Relaxed structures: Ag2CuVTe4

One point defect at a time was put into Ag2CuVTe4: Cu vacancy; Cu-on-Ag antisite. The perfect cell has 32 atoms. Its lattice was held, and the atoms relaxed.

A neutral Cu vacancy in Ag2CuVTe4 (P-42m), 32-atom cell, relaxed in r2SCAN:
{"group": "I-42m", "cell": {"a": 12.728, "c": 11.953}, "sites": [["Ag", "16j", 0.0049, 0.2472, 0.2498], ["Cu", "2a", 0, 0, 0], ["Cu", "4c", 0, 0.5, 0], ["Te", "8i", 0.1069, 0.1069, 0.3843], ["Te", "8i", 0.1169, 0.1169, 0.8809], ["Te", "16j", 0.1138, 0.3824, 0.6219], ["V", "4d", 0, 0.5, 0.25], ["V", "4e", 0, 0, 0.2466]]}

A neutral Cu vacancy in Ag2CuVTe4 (P-42m), 32-atom cell, relaxed in PBEsol:
{"group": "I-42m", "cell": {"a": 12.446, "c": 11.756}, "sites": [["Ag", "16j", 0.0051, 0.2465, 0.2517], ["Cu", "2a", 0, 0, 0], ["Cu", "4c", 0, 0.5, 0], ["Te", "8i", 0.1065, 0.1065, 0.391], ["Te", "8i", 0.1196, 0.1196, 0.8826], ["Te", "16j", 0.117, 0.3802, 0.62], ["V", "4d", 0, 0.5, 0.25], ["V", "4e", 0, 0, 0.2464]]}

A neutral Cu-on-Ag antisite in Ag2CuVTe4 (P-42m), 32-atom cell, relaxed in r2SCAN:
{"group": "I222", "cell": {"a": 11.953, "b": 12.728, "c": 12.728}, "sites": [["Ag", "2b", 0, 0.5, 0.5], ["Ag", "2c", 0, 0, 0.5], ["Ag", "2d", 0, 0.5, 0], ["Ag", "8k", 0.0025, 0.248, 0.7571], ["Cu", "2a", 0, 0, 0], ["Cu", "8k", 0.2481, 0.0008, 0.7566], ["Te", "8k", 0.1253, 0.1114, 0.8786], ["Te", "8k", 0.1274, 0.3817, 0.6344], ["Te", "8k", 0.1277, 0.1149, 0.3611], ["Te", "8k", 0.1317, 0.3861, 0.1359], ["V", "4i", 0, 0, 0.2442], ["V", "4j", 0, 0.5, 0.2507]]}

A neutral Cu-on-Ag antisite in Ag2CuVTe4 (P-42m), 32-atom cell, relaxed in PBEsol:
{"group": "I222", "cell": {"a": 11.756, "b": 12.446, "c": 12.446}, "sites": [["Ag", "2b", 0, 0.5, 0.5], ["Ag", "2c", 0, 0, 0.5], ["Ag", "2d", 0, 0.5, 0], ["Ag", "8k", 0.0023, 0.2481, 0.7562], ["Cu", "2a", 0, 0, 0], ["Cu", "8k", 0.2481, 0.0012, 0.7561], ["Te", "8k", 0.1273, 0.1141, 0.8806], ["Te", "8k", 0.13, 0.3793, 0.6317], ["Te", "8k", 0.1303, 0.1176, 0.3643], ["Te", "8k", 0.1337, 0.3832, 0.133], ["V", "4i", 0, 0, 0.245], ["V", "4j", 0, 0.5, 0.2506]]}
